Relaxed point defects in CTiTa (F-43m)

Each is one defect in a periodic cell, named by the atoms that it adds and removes. Nearby atoms may have rearranged, and its site needn't be the most stable one. Unless it was free, the lattice is the bulk crystal's, which may come from another functional.

Cu in place of one Ti atom (C24CuTa24Ti23), relaxed in r2SCAN:
72
Lattice="8.6594 -4.3297 4.3297 8.6594 4.3297 -4.3297 -4.3297 4.3297 8.6594" pbc="T T T"
Ti 7.651 3.324 -3.289
Ta 3.209 1.081 -1.069
C 9.731 1.097 -1.086
Ta 11.89 1.101 -1.095
Ta 9.742 3.263 -1.119
Ta 7.59 5.41 -1.123
Ti 5.364 3.282 -1.049
Ti 9.71 1.04 1.04
Ti 3.287 3.283 1.038
Ti 11.942 3.288 1.042
Ti 5.381 5.367 1.031
Ta 3.207 -1.067 1.084
C 9.733 -1.086 1.096
Ta 11.89 -1.098 1.1
Cu 1.099 1.103 1.101
Ta 5.426 1.09 1.092
C 7.59 1.082 1.085
Ta 14.034 1.086 1.084
C 5.415 3.246 1.074
Ta 7.576 3.243 1.083
C 3.232 -1.067 3.235
C 5.416 1.072 3.248
Ta 7.577 1.083 3.246
C 14.082 1.071 3.238
Ta 5.416 3.234 3.235
C 7.579 3.241 3.245
Ta 3.246 5.421 3.245
Ti 7.654 -3.289 3.323
Ta 9.744 -1.121 3.261
C 11.893 -1.095 3.261
Ti 5.362 -1.046 3.284
Ti 3.284 1.038 3.281
Ti 11.945 1.041 3.292
Ti 1.036 3.285 3.283
Ti 9.701 3.29 3.293
Ti 7.609 5.366 3.287
Ti 5.372 7.654 3.326
C 7.566 -3.246 5.41
C 5.424 -1.089 5.4
Ta 7.59 -1.121 5.41
Ti 5.375 1.035 5.371
Ta 1.089 1.093 5.424
C 3.246 1.079 5.407
Ta 9.754 1.097 5.425
C 11.914 1.083 5.415
C 1.073 3.248 5.411
Ta 3.234 3.237 5.413
Ta 11.911 3.247 5.426
Ti -1.051 3.283 5.363
Ti 7.619 3.286 5.374
C 9.75 3.258 5.422
Ti 1.031 5.368 5.375
Ta 5.417 5.379 5.418
C 7.57 5.426 5.405
Ti 9.69 5.38 5.373
C 5.411 7.568 5.415
Ta 5.431 -1.101 7.558
C 7.591 -1.095 7.56
Ti 7.618 1.041 7.613
C 1.078 1.089 7.584
Ta 3.241 1.088 7.57
C 9.744 1.084 7.582
Ta 1.079 3.246 7.572
C 3.241 3.247 7.573
Ta 9.753 3.248 7.581
Ti 5.376 3.288 7.616
C 11.915 3.253 7.586
Ti 3.286 5.367 7.615
Ta 5.416 1.087 9.706
Ti 3.29 3.285 9.695
C 7.569 1.073 9.752
C 5.412 1.084 11.897

Cu in place of one Ta atom (C24CuTa23Ti24), relaxed in r2SCAN:
72
Lattice="8.6594 -4.3297 4.3297 8.6594 4.3297 -4.3297 -4.3297 4.3297 8.6594" pbc="T T T"
Ti 7.664 1.056 -1.052
Ta 9.744 3.202 -1.13
Ta 7.58 5.413 -1.087
Ti 5.373 3.279 -1.043
Ti 7.624 -1.025 1.03
Ti 1.037 1.093 1.032
Ti 3.288 3.282 1.043
Ti 11.94 3.284 1.025
Ti 5.365 5.363 1.03
Ta 11.902 -1.086 1.086
Ti 9.697 1.039 1.102
Ta 5.43 1.094 1.082
C 7.583 1.098 1.084
Ta 14.087 1.074 1.085
C 5.419 3.247 1.093
Ta 7.576 3.256 1.105
C 3.238 -1.083 3.239
Ta 9.74 -1.09 3.243
C 11.905 -1.089 3.248
C 5.401 1.091 3.24
C 14.077 1.07 3.238
Ti 5.355 -1.042 3.28
Ti 3.278 1.036 3.28
Ti 11.95 1.033 3.288
Ta 7.561 1.1 3.254
Ti 1.039 3.286 3.288
Ta 5.407 3.26 3.259
C 7.558 3.275 3.277
Ti 9.689 3.303 3.301
Ta 3.257 5.402 3.259
Ti 7.608 5.386 3.338
Ti 5.38 7.6 3.328
C 7.58 -3.26 5.414
C 5.4 -1.098 5.4
Ta 7.564 -1.09 5.409
Ti 5.365 1.035 5.368
Ta 1.077 1.093 5.432
C 3.236 1.089 5.403
Ta 9.743 1.097 5.417
C 11.903 1.076 5.423
C 1.089 3.248 5.417
Ta 11.912 3.23 5.424
Ti -1.047 3.286 5.367
Ta 3.256 3.259 5.406
Ti 7.608 3.334 5.385
C 9.743 3.252 5.423
Ti 1.03 5.367 5.364
Cu 5.368 5.367 5.367
C 7.579 5.408 5.41
Ti 9.768 5.368 5.373
Ti 3.334 7.596 5.378
C 5.408 7.568 5.403
Ta 7.532 5.42 7.533
Ta 5.414 -1.096 7.564
C 7.574 -1.085 7.572
Ti 7.612 1.039 7.611
C 1.084 1.098 7.587
Ta 3.251 1.098 7.562
C 9.748 1.083 7.573
Ta 9.759 3.239 7.582
C 11.931 3.223 7.597
Ta 1.101 3.258 7.574
C 3.272 3.273 7.558
Ti 5.379 3.333 7.605
Ta -1.087 5.412 7.572
C 5.408 5.408 7.574
Ta 5.412 1.094 9.748
C 7.564 1.08 9.737
Ta -1.127 3.204 9.746
C 5.414 3.25 9.736
C 5.414 1.071 11.903
Ti 3.294 1.023 11.954

Cu in place of one C atom (C23CuTa24Ti24, net moment 1.4 μB), relaxed in r2SCAN:
72
Lattice="8.6594 -4.3297 4.3297 8.6594 4.3297 -4.3297 -4.3297 4.3297 8.6594" pbc="T T T"
Ta 3.231 1.105 -1.087
C 9.735 1.078 -1.078
Ta 9.537 3.222 -1.11
Ta 7.576 5.429 -1.096
Ti 7.614 1.033 -1.019
Ti 5.38 3.288 -1.041
Ti 9.714 1.053 1.043
Ti 3.287 3.293 1.032
Ti 5.374 5.365 1.035
C 9.735 -1.081 1.098
Ta 11.889 -1.089 1.102
Ti 7.618 -1.046 1.053
Ti 1.05 1.036 1.05
Ta 5.412 1.088 1.108
C 7.575 1.078 1.098
Ta 14.075 1.099 1.083
C 5.421 3.248 1.079
Ta 7.578 3.232 1.094
Ti 11.933 3.259 1.32
C 9.734 -3.241 3.246
Ta 9.727 -1.085 3.249
C 5.416 1.088 3.243
C 14.08 1.077 3.245
Ta 5.441 3.259 3.246
C 7.594 3.25 3.239
Ta 3.241 5.403 3.235
Ti 5.637 -1.071 3.264
C 11.903 -1.08 3.25
Cu 3.288 -0.998 3.306
Ti 11.946 1.027 3.288
Ta 7.58 1.1 3.253
Ti 3.272 1.34 3.27
Ti 1.038 3.298 3.295
Ti 9.712 3.283 3.285
Ti 7.64 5.365 3.28
Ti 5.359 7.618 3.279
Ti 5.342 1.008 5.338
Ti 3.284 7.625 5.343
C 7.576 -3.24 5.403
C 5.417 -1.093 5.415
Ta 7.58 -1.079 5.433
Ta 1.115 1.087 5.413
C 3.248 1.088 5.417
Ta 9.753 1.087 5.417
C 11.911 1.081 5.408
C 9.756 3.243 5.398
Ta 11.908 3.236 5.391
Ti -1.031 3.289 5.39
C 1.087 3.252 5.425
Ta 3.25 3.259 5.442
Ti 7.633 3.295 5.353
Ti 1.042 5.373 5.371
Ta 5.419 5.416 5.417
C 7.583 5.408 5.402
Ti 9.703 5.381 5.378
C 5.402 7.575 5.398
Ta 5.438 -1.086 7.583
C 7.586 -1.078 7.592
Ti 7.621 1.049 7.626
C 1.1 1.078 7.574
Ta 3.259 1.099 7.584
C 9.741 1.088 7.576
Ta 1.099 3.233 7.58
C 3.245 3.25 7.595
Ta 9.762 3.242 7.55
C 11.912 3.24 7.556
Ti 5.358 3.294 7.634
Ta 7.56 5.221 7.554
Ta -1.105 3.224 9.542
C 7.58 1.084 9.747
Ta 5.421 1.091 9.751
Ti 3.287 1.033 11.932
